Relaxed structures from a DFT study of V on Cu's site at the 1/2⟨110⟩ 60° dislocation in Cu (Fm-3m)

They can include metastable forms and reference structures, such as a clean host or a free molecule. Learned potentials proposed many of the starting structures, and made any amorphous part.

The defect in the dipole's cell (Cu629V, net moment 2.2 μB), relaxed in PBEsol with the first 423 atoms held:
630
Lattice="38.3183 0 -0.6299 1.134 24.7042 0.6525 0 0 7.559" pbc="T T T"
Cu 37.302 9.267 -0.253
Cu 34.447 11.239 -0.177
Cu 31.819 0.883 -0.057
Cu 25.798 4.902 -0.086
Cu 21.376 4.965 -0.121
Cu 16.905 5.121 -0.135
Cu 22.924 6.986 -0.073
Cu 27.272 6.958 -0.053
Cu 31.613 7.018 -0.056
Cu 18.603 7.118 -0.092
Cu 35.933 7.139 -0.117
Cu 33.022 9.123 -0.106
Cu 30.176 11.139 -0.064
Cu 36.321 1.027 0.007
Cu 33.232 2.956 -0.027
Cu 37.722 3.107 0.033
Cu 30.205 4.933 -0.049
Cu 34.618 5.036 -0.019
Cu 24.434 9.028 -0.037
Cu 28.729 9.04 -0.048
Cu 20.152 9.137 -0.045
Cu 1.882 7.311 0.271
Cu 34.638 21.572 0.59
Cu 36.044 23.65 0.636
Cu 2.519 1.179 0.718
Cu 0.779 5.183 0.729
Cu 37.773 19.651 0.664
Cu 39.147 21.733 0.676
Cu 3.948 3.23 0.837
Cu 36.519 17.538 0.844
Cu 7.054 1.239 0.867
Cu 38.01 13.446 0.908
Cu 11.574 1.232 0.953
Cu 8.514 3.272 1.002
Cu 5.376 5.264 1.049
Cu 36.582 11.314 0.997
Cu 35.155 15.408 1.004
Cu 13.071 3.241 1.051
Cu 19.151 5.034 1.129
Cu 14.624 5.216 1.125
Cu 9.965 5.306 1.124
Cu 38.073 7.225 1.056
Cu 35.164 9.186 1.094
Cu 33.741 13.292 1.095
Cu 34.068 0.947 1.237
Cu 31.001 2.902 1.207
Cu 23.59 4.921 1.154
Cu 28.002 4.907 1.194
Cu 32.408 4.977 1.225
Cu 20.756 7.04 1.176
Cu 25.098 6.959 1.198
Cu 29.444 6.98 1.209
Cu 33.777 7.071 1.185
Cu 16.478 7.215 1.163
Cu 8.213 7.37 1.197
Cu 12.332 7.409 1.169
Cu 26.582 9.021 1.222
Cu 22.288 9.067 1.22
Cu 30.876 9.075 1.191
Cu 18.027 9.23 1.212
Cu 13.807 9.441 1.219
Cu 9.595 9.493 1.25
Cu 32.311 11.181 1.15
Cu 35.471 3.026 1.258
Cu 36.843 5.107 1.274
Cu 5.38 9.435 1.33
Cu 6.79 11.538 1.327
Cu 15.279 11.455 1.26
Cu 11.032 11.574 1.276
Cu 8.23 13.638 1.325
Cu 12.496 13.624 1.302
Cu 9.696 15.72 1.333
Cu 13.987 15.659 1.337
Cu 6.839 17.767 1.347
Cu 3.883 19.775 1.335
Cu 2.234 23.81 1.326
Cu 4.005 7.338 1.35
Cu 2.533 11.462 1.442
Cu 3.964 13.57 1.393
Cu 1.111 15.571 1.445
Cu 5.401 15.675 1.358
Cu 2.503 17.683 1.365
Cu 11.186 17.778 1.36
Cu 8.288 19.837 1.367
Cu 12.703 19.811 1.406
Cu 5.296 21.849 1.355
Cu 9.753 21.882 1.421
Cu 6.732 23.905 1.412
Cu 1.119 9.351 1.524
Cu 14.21 21.822 1.469
Cu 11.227 23.913 1.505
Cu 0.26 1.11 1.93
Cu 35.528 19.575 1.856
Cu 36.899 21.653 1.904
Cu 33.785 23.576 1.852
Cu 38.3 23.733 1.927
Cu 1.669 3.186 1.986
Cu 38.663 17.619 2.031
Cu 4.785 1.219 2.052
Cu 9.318 1.248 2.18
Cu 13.827 1.177 2.232
Cu 6.231 3.251 2.2
Cu 3.078 5.236 2.17
Cu 38.716 11.397 2.162
Cu 37.29 15.494 2.156
Cu 34.39 17.446 2.242
Cu 15.343 3.156 2.32
Cu 10.794 3.279 2.294
Cu 37.302 9.267 2.267
Cu 34.447 11.239 2.343
Cu 35.876 13.363 2.262
Cu 25.798 4.902 2.434
Cu 21.376 4.965 2.399
Cu 16.905 5.121 2.384
Cu 7.662 5.286 2.365
Cu 12.299 5.29 2.387
Cu 22.924 6.986 2.447
Cu 18.603 7.118 2.427
Cu 35.933 7.139 2.403
Cu 14.389 7.326 2.424
Cu 10.282 7.41 2.438
Cu 33.022 9.123 2.414
Cu 31.819 0.883 2.463
Cu 36.321 1.027 2.526
Cu 33.232 2.956 2.492
Cu 30.205 4.933 2.47
Cu 34.618 5.036 2.501
Cu 27.272 6.958 2.466
Cu 31.613 7.018 2.463
Cu 6.117 7.343 2.503
Cu 24.434 9.028 2.483
Cu 28.729 9.04 2.472
Cu 20.152 9.137 2.475
Cu 15.915 9.339 2.473
Cu 7.49 9.461 2.54
Cu 11.7 9.499 2.49
Cu 30.176 11.139 2.456
Cu 17.398 11.351 2.517
Cu 13.156 11.537 2.525
Cu 37.722 3.107 2.552
Cu 4.665 11.505 2.634
Cu 8.911 11.566 2.556
Cu 6.098 13.609 2.611
Cu 10.362 13.648 2.569
Cu 14.627 13.561 2.56
Cu 7.548 15.706 2.6
Cu 11.843 15.705 2.593
Cu 4.669 17.732 2.61
Cu 13.359 17.744 2.632
Cu 9.011 17.784 2.611
Cu 1.675 19.72 2.579
Cu 6.086 19.815 2.609
Cu 10.493 19.836 2.647
Cu 3.066 21.799 2.589
Cu 7.524 21.876 2.647
Cu 4.482 23.87 2.623
Cu 3.256 9.406 2.669
Cu 1.828 13.517 2.715
Cu 3.254 15.63 2.651
Cu 11.98 21.866 2.709
Cu 8.982 23.918 2.724
Cu 1.882 7.311 2.79
Cu 13.468 23.881 2.791
Cu 34.638 21.572 3.11
Cu 2.519 1.179 3.238
Cu 0.779 5.183 3.249
Cu 37.773 19.651 3.183
Cu 39.147 21.733 3.195
Cu 36.044 23.65 3.156
Cu 7.054 1.239 3.387
Cu 3.948 3.23 3.357
Cu 38.01 13.446 3.427
Cu 36.519 17.538 3.364
Cu 11.574 1.232 3.472
Cu 8.514 3.272 3.521
Cu 36.582 11.314 3.517
Cu 35.155 15.408 3.524
Cu 13.071 3.241 3.571
Cu 19.151 5.034 3.649
Cu 14.624 5.216 3.644
Cu 5.376 5.264 3.569
Cu 9.965 5.306 3.644
Cu 38.073 7.225 3.576
Cu 35.164 9.186 3.614
Cu 33.741 13.292 3.615
Cu 31.001 2.902 3.727
Cu 23.59 4.921 3.674
Cu 28.002 4.907 3.713
Cu 32.408 4.977 3.744
Cu 20.756 7.04 3.696
Cu 25.098 6.959 3.718
Cu 29.444 6.98 3.729
Cu 33.777 7.071 3.705
Cu 16.478 7.215 3.683
Cu 8.213 7.37 3.717
Cu 12.332 7.409 3.689
Cu 26.582 9.021 3.741
Cu 22.288 9.067 3.739
Cu 30.876 9.075 3.711
Cu 18.027 9.23 3.732
Cu 13.807 9.441 3.739
Cu 32.311 11.181 3.669
Cu 34.068 0.947 3.757
Cu 35.471 3.026 3.777
Cu 36.843 5.107 3.793
Cu 5.38 9.435 3.849
Cu 9.595 9.493 3.769
Cu 6.79 11.538 3.847
Cu 15.279 11.455 3.779
Cu 11.032 11.574 3.796
Cu 8.23 13.638 3.844
Cu 12.496 13.624 3.822
Cu 2.234 23.81 3.846
Cu 4.005 7.338 3.87
Cu 3.964 13.57 3.913
Cu 5.401 15.675 3.878
Cu 9.696 15.72 3.853
Cu 13.987 15.659 3.857
Cu 2.503 17.683 3.885
Cu 6.839 17.767 3.866
Cu 11.186 17.778 3.88
Cu 3.883 19.775 3.854
Cu 8.288 19.837 3.887
Cu 12.703 19.811 3.925
Cu 5.296 21.849 3.875
Cu 9.753 21.882 3.941
Cu 6.732 23.905 3.932
Cu 1.119 9.351 4.043
Cu 2.533 11.462 3.961
Cu 1.111 15.571 3.965
Cu 14.21 21.822 3.989
Cu 11.227 23.913 4.024
Cu 0.26 1.11 4.449
Cu 35.528 19.575 4.376
Cu 36.899 21.653 4.424
Cu 33.785 23.576 4.372
Cu 38.3 23.733 4.447
Cu 1.669 3.186 4.505
Cu 38.663 17.619 4.55
Cu 4.785 1.219 4.571
Cu 9.318 1.248 4.7
Cu 6.231 3.251 4.719
Cu 3.078 5.236 4.69
Cu 38.716 11.397 4.681
Cu 37.29 15.494 4.676
Cu 13.827 1.177 4.751
Cu 15.343 3.156 4.84
Cu 10.794 3.279 4.814
Cu 37.302 9.267 4.786
Cu 35.876 13.363 4.781
Cu 34.39 17.446 4.762
Cu 21.376 4.965 4.919
Cu 16.905 5.121 4.904
Cu 7.662 5.286 4.885
Cu 12.299 5.29 4.907
Cu 18.603 7.118 4.947
Cu 35.933 7.139 4.922
Cu 14.389 7.326 4.943
Cu 33.022 9.123 4.934
Cu 34.447 11.239 4.862
Cu 31.819 0.883 4.982
Cu 36.321 1.027 5.046
Cu 33.232 2.956 5.012
Cu 25.798 4.902 4.953
Cu 30.205 4.933 4.99
Cu 34.618 5.036 5.02
Cu 22.924 6.986 4.966
Cu 27.272 6.958 4.986
Cu 31.613 7.018 4.983
Cu 6.117 7.343 5.022
Cu 10.282 7.41 4.958
Cu 24.434 9.028 5.003
Cu 28.729 9.04 4.992
Cu 20.152 9.137 4.994
Cu 15.915 9.339 4.992
Cu 11.7 9.499 5.01
Cu 30.176 11.139 4.975
Cu 17.398 11.351 5.037
Cu 13.156 11.537 5.045
Cu 37.722 3.107 5.072
Cu 7.49 9.461 5.06
Cu 8.911 11.566 5.076
Cu 6.098 13.609 5.131
Cu 10.362 13.648 5.089
Cu 14.627 13.561 5.08
Cu 7.548 15.706 5.12
Cu 11.843 15.705 5.113
Cu 4.669 17.732 5.129
Cu 9.011 17.784 5.13
Cu 1.675 19.72 5.099
Cu 6.086 19.815 5.129
Cu 3.066 21.799 5.109
Cu 4.482 23.87 5.142
Cu 3.256 9.406 5.188
Cu 4.665 11.505 5.153
Cu 1.828 13.517 5.234
Cu 3.254 15.63 5.17
Cu 13.359 17.744 5.151
Cu 10.493 19.836 5.167
Cu 7.524 21.876 5.167
Cu 11.98 21.866 5.229
Cu 8.982 23.918 5.244
Cu 1.882 7.311 5.31
Cu 13.468 23.881 5.311
Cu 34.638 21.571 5.63
Cu 37.773 19.651 5.703
Cu 39.147 21.733 5.715
Cu 36.044 23.65 5.675
Cu 2.519 1.179 5.758
Cu 0.779 5.183 5.768
Cu 7.054 1.239 5.907
Cu 3.948 3.23 5.877
Cu 38.01 13.446 5.947
Cu 36.519 17.538 5.883
Cu 11.574 1.232 5.992
Cu 8.514 3.272 6.041
Cu 36.582 11.314 6.036
Cu 35.155 15.408 6.043
Cu 13.071 3.241 6.09
Cu 5.376 5.264 6.088
Cu 38.073 7.225 6.096
Cu 35.164 9.186 6.133
Cu 33.741 13.292 6.134
Cu 31.001 2.902 6.247
Cu 23.59 4.921 6.194
Cu 28.002 4.907 6.233
Cu 19.151 5.034 6.168
Cu 14.624 5.216 6.164
Cu 9.965 5.306 6.164
Cu 20.756 7.04 6.215
Cu 25.098 6.959 6.237
Cu 29.444 6.98 6.249
Cu 33.777 7.071 6.224
Cu 16.478 7.215 6.202
Cu 8.213 7.37 6.236
Cu 12.332 7.409 6.209
Cu 30.876 9.075 6.231
Cu 32.311 11.181 6.189
Cu 34.068 0.947 6.277
Cu 35.471 3.026 6.297
Cu 32.408 4.977 6.264
Cu 36.843 5.107 6.313
Cu 26.582 9.021 6.261
Cu 22.288 9.067 6.259
Cu 18.027 9.23 6.251
Cu 13.807 9.441 6.258
Cu 9.595 9.493 6.289
Cu 15.279 11.455 6.299
Cu 11.032 11.574 6.316
Cu 12.496 13.624 6.342
Cu 4.005 7.338 6.389
Cu 5.38 9.435 6.369
Cu 6.79 11.538 6.367
Cu 3.964 13.57 6.433
Cu 8.23 13.638 6.364
Cu 5.401 15.675 6.397
Cu 9.696 15.72 6.373
Cu 13.987 15.659 6.377
Cu 2.503 17.683 6.404
Cu 6.839 17.767 6.386
Cu 11.186 17.778 6.4
Cu 3.883 19.775 6.374
Cu 8.288 19.837 6.406
Cu 12.703 19.811 6.445
Cu 5.296 21.849 6.395
Cu 2.234 23.81 6.365
Cu 2.533 11.462 6.481
Cu 1.111 15.571 6.484
Cu 14.21 21.822 6.509
Cu 9.753 21.882 6.461
Cu 6.732 23.905 6.452
Cu 11.227 23.913 6.544
Cu 1.119 9.351 6.563
Cu 35.528 19.575 6.895
Cu 36.899 21.653 6.944
Cu 33.785 23.576 6.892
Cu 0.26 1.11 6.969
Cu 1.669 3.186 7.025
Cu 38.3 23.733 6.966
Cu 4.785 1.219 7.091
Cu 38.663 17.619 7.07
Cu 9.318 1.248 7.22
Cu 6.231 3.251 7.239
Cu 3.078 5.236 7.209
Cu 38.716 11.397 7.201
Cu 37.29 15.494 7.196
Cu 13.827 1.177 7.271
Cu 10.794 3.279 7.334
Cu 35.876 13.363 7.301
Cu 34.39 17.446 7.281
Cu 15.343 3.156 7.359
Cu 7.662 5.286 7.405
Cu 12.299 5.29 7.426
Cu 6.117 7.343 7.542
Cu 14.389 7.326 7.463
Cu 10.282 7.41 7.478
Cu 15.915 9.339 7.512
Cu 11.7 9.499 7.53
Cu 7.49 9.461 7.58
Cu 17.398 11.351 7.556
Cu 13.156 11.537 7.565
Cu 8.911 11.566 7.595
Cu 10.362 13.648 7.61
Cu 14.627 13.561 7.599
Cu 7.548 15.706 7.64
Cu 11.843 15.705 7.633
Cu 4.669 17.732 7.649
Cu 1.675 19.72 7.619
Cu 6.086 19.815 7.648
Cu 3.066 21.799 7.628
Cu 3.256 9.406 7.708
Cu 4.665 11.505 7.673
Cu 6.098 13.609 7.651
Cu 3.254 15.63 7.69
Cu 13.359 17.744 7.671
Cu 9.011 17.784 7.651
Cu 10.493 19.836 7.686
Cu 7.524 21.876 7.688
Cu 11.98 21.866 7.75
Cu 4.482 23.87 7.662
Cu 1.828 13.517 7.754
Cu 8.982 23.918 7.763
Cu 13.468 23.881 7.83
Cu 18.336 0.995 -0.263
Cu 27.326 0.831 -0.154
Cu 22.832 0.853 -0.228
Cu 19.851 2.97 -0.183
Cu 24.317 2.869 -0.146
Cu 28.775 2.872 -0.082
Cu 31.609 13.243 -0.092
Cu 25.913 11.088 -0.016
Cu 21.644 11.16 -0.005
Cu 23.115 13.18 0.029
Cu 27.362 13.178 -0.005
Cu 28.778 15.287 0.007
Cu 30.156 17.398 0.033
Cu 24.572 15.217 0.063
Cu 25.971 17.344 0.113
Cu 21.89 17.405 0.13
V 24.015 19.414 0.166
Cu 28.662 19.46 0.202
Cu 25.528 21.475 0.272
Cu 22.473 23.554 0.329
Cu 33.241 19.514 0.438
Cu 30.083 21.496 0.382
Cu 26.998 23.506 0.391
Cu 31.523 23.53 0.527
Cu 20.588 0.909 1.011
Cu 16.082 1.09 0.985
Cu 25.074 0.823 1.062
Cu 22.087 2.907 1.092
Cu 26.544 2.857 1.144
Cu 17.603 3.059 1.067
Cu 29.57 0.843 1.158
Cu 28.045 11.108 1.226
Cu 29.482 13.21 1.22
Cu 30.892 15.31 1.21
Cu 32.267 17.402 1.166
Cu 23.778 11.102 1.253
Cu 19.517 11.247 1.256
Cu 25.243 13.154 1.277
Cu 20.989 13.261 1.295
Cu 16.753 13.471 1.3
Cu 22.458 15.267 1.335
Cu 26.675 15.252 1.3
Cu 18.245 15.488 1.344
Cu 28.054 17.378 1.348
Cu 23.932 17.266 1.403
Cu 19.795 17.503 1.391
Cu 15.524 17.684 1.383
Cu 26.372 19.443 1.44
Cu 21.666 19.513 1.44
Cu 17.142 19.688 1.428
Cu 30.94 19.482 1.535
Cu 23.229 21.495 1.514
Cu 18.696 21.662 1.489
Cu 15.711 23.817 1.549
Cu 27.805 21.479 1.572
Cu 24.729 23.504 1.613
Cu 20.217 23.633 1.572
Cu 29.254 23.509 1.71
Cu 32.364 21.517 1.752
Cu 22.831 0.849 2.291
Cu 18.337 0.995 2.256
Cu 19.849 2.975 2.334
Cu 27.317 0.821 2.366
Cu 24.317 2.868 2.373
Cu 28.771 2.867 2.438
Cu 31.609 13.243 2.428
Cu 33.019 15.344 2.382
Cu 25.914 11.085 2.502
Cu 21.644 11.159 2.515
Cu 23.115 13.181 2.549
Cu 27.362 13.179 2.515
Cu 28.779 15.288 2.525
Cu 18.872 13.367 2.558
Cu 24.576 15.203 2.59
Cu 20.355 15.381 2.601
Cu 16.122 15.583 2.602
Cu 25.98 17.338 2.634
Cu 21.876 17.393 2.65
Cu 30.153 17.4 2.553
Cu 17.674 17.602 2.65
Cu 24.006 19.424 2.696
Cu 28.66 19.461 2.725
Cu 19.38 19.6 2.695
Cu 14.915 19.76 2.679
Cu 16.447 21.752 2.742
Cu 25.504 21.448 2.788
Cu 20.95 21.57 2.759
Cu 17.961 23.729 2.821
Cu 30.08 21.495 2.903
Cu 26.98 23.487 2.91
Cu 22.469 23.555 2.853
Cu 33.244 19.515 2.957
Cu 31.522 23.53 3.046
Cu 20.582 0.921 3.529
Cu 16.082 1.091 3.505
Cu 25.072 0.821 3.581
Cu 22.088 2.905 3.611
Cu 17.603 3.059 3.586
Cu 29.569 0.841 3.678
Cu 26.544 2.857 3.663
Cu 28.045 11.106 3.746
Cu 29.482 13.21 3.739
Cu 30.891 15.311 3.73
Cu 32.267 17.402 3.684
Cu 23.778 11.102 3.772
Cu 19.517 11.247 3.776
Cu 25.246 13.143 3.798
Cu 20.99 13.263 3.815
Cu 16.752 13.47 3.82
Cu 26.676 15.256 3.82
Cu 22.462 15.275 3.854
Cu 18.244 15.487 3.864
Cu 23.929 17.297 3.902
Cu 28.053 17.381 3.871
Cu 19.796 17.505 3.912
Cu 15.524 17.683 3.902
Cu 21.666 19.508 3.949
Cu 17.134 19.687 3.949
Cu 26.355 19.436 3.956
Cu 23.223 21.482 4.028
Cu 18.691 21.664 4.01
Cu 30.947 19.482 4.053
Cu 27.79 21.47 4.091
Cu 24.724 23.495 4.132
Cu 20.214 23.636 4.092
Cu 15.71 23.817 4.068
Cu 29.249 23.504 4.229
Cu 32.364 21.518 4.272
Cu 22.832 0.849 4.811
Cu 18.336 0.995 4.777
Cu 27.317 0.822 4.885
Cu 24.316 2.869 4.893
Cu 19.85 2.973 4.857
Cu 31.608 13.243 4.948
Cu 33.019 15.344 4.901
Cu 28.772 2.868 4.956
Cu 25.914 11.084 5.026
Cu 21.644 11.159 5.035
Cu 27.363 13.179 5.033
Cu 28.78 15.288 5.046
Cu 23.115 13.182 5.068
Cu 18.873 13.367 5.078
Cu 24.575 15.21 5.094
Cu 20.356 15.381 5.122
Cu 16.122 15.583 5.122
Cu 30.155 17.399 5.072
Cu 25.98 17.338 5.154
Cu 21.876 17.394 5.17
Cu 17.674 17.602 5.168
Cu 24.001 19.42 5.196
Cu 28.664 19.459 5.236
Cu 19.381 19.6 5.209
Cu 14.915 19.76 5.201
Cu 25.498 21.444 5.314
Cu 20.95 21.573 5.273
Cu 16.446 21.752 5.262
Cu 17.96 23.728 5.341
Cu 30.081 21.495 5.42
Cu 26.979 23.486 5.428
Cu 22.466 23.564 5.36
Cu 33.241 19.514 5.477
Cu 31.523 23.529 5.566
Cu 16.082 1.09 6.024
Cu 25.072 0.823 6.1
Cu 20.587 0.91 6.05
Cu 22.088 2.907 6.131
Cu 17.603 3.059 6.106
Cu 29.57 0.843 6.197
Cu 26.543 2.857 6.183
Cu 32.267 17.402 6.205
Cu 23.778 11.102 6.291
Cu 28.045 11.108 6.265
Cu 19.518 11.247 6.295
Cu 25.242 13.155 6.316
Cu 29.482 13.21 6.259
Cu 20.989 13.261 6.335
Cu 16.753 13.471 6.339
Cu 26.675 15.251 6.34
Cu 30.892 15.31 6.25
Cu 22.458 15.267 6.373
Cu 18.245 15.488 6.383
Cu 23.931 17.272 6.404
Cu 28.055 17.378 6.392
Cu 19.794 17.503 6.434
Cu 15.525 17.683 6.421
Cu 26.377 19.441 6.471
Cu 21.666 19.516 6.459
Cu 17.143 19.687 6.469
Cu 23.224 21.504 6.537
Cu 18.695 21.662 6.531
Cu 30.941 19.482 6.573
Cu 27.805 21.478 6.609
Cu 20.217 23.633 6.613
Cu 15.712 23.816 6.588
Cu 24.727 23.505 6.652
Cu 29.255 23.507 6.748
Cu 32.363 21.517 6.791
Cu 33.02 15.344 7.421
Cu 18.871 13.366 7.598
Cu 20.356 15.381 7.641
Cu 16.123 15.583 7.641
Cu 17.672 17.601 7.689
Cu 19.391 19.599 7.732
Cu 14.917 19.76 7.719
Cu 20.96 21.567 7.796
Cu 16.445 21.753 7.782
Cu 17.961 23.728 7.86
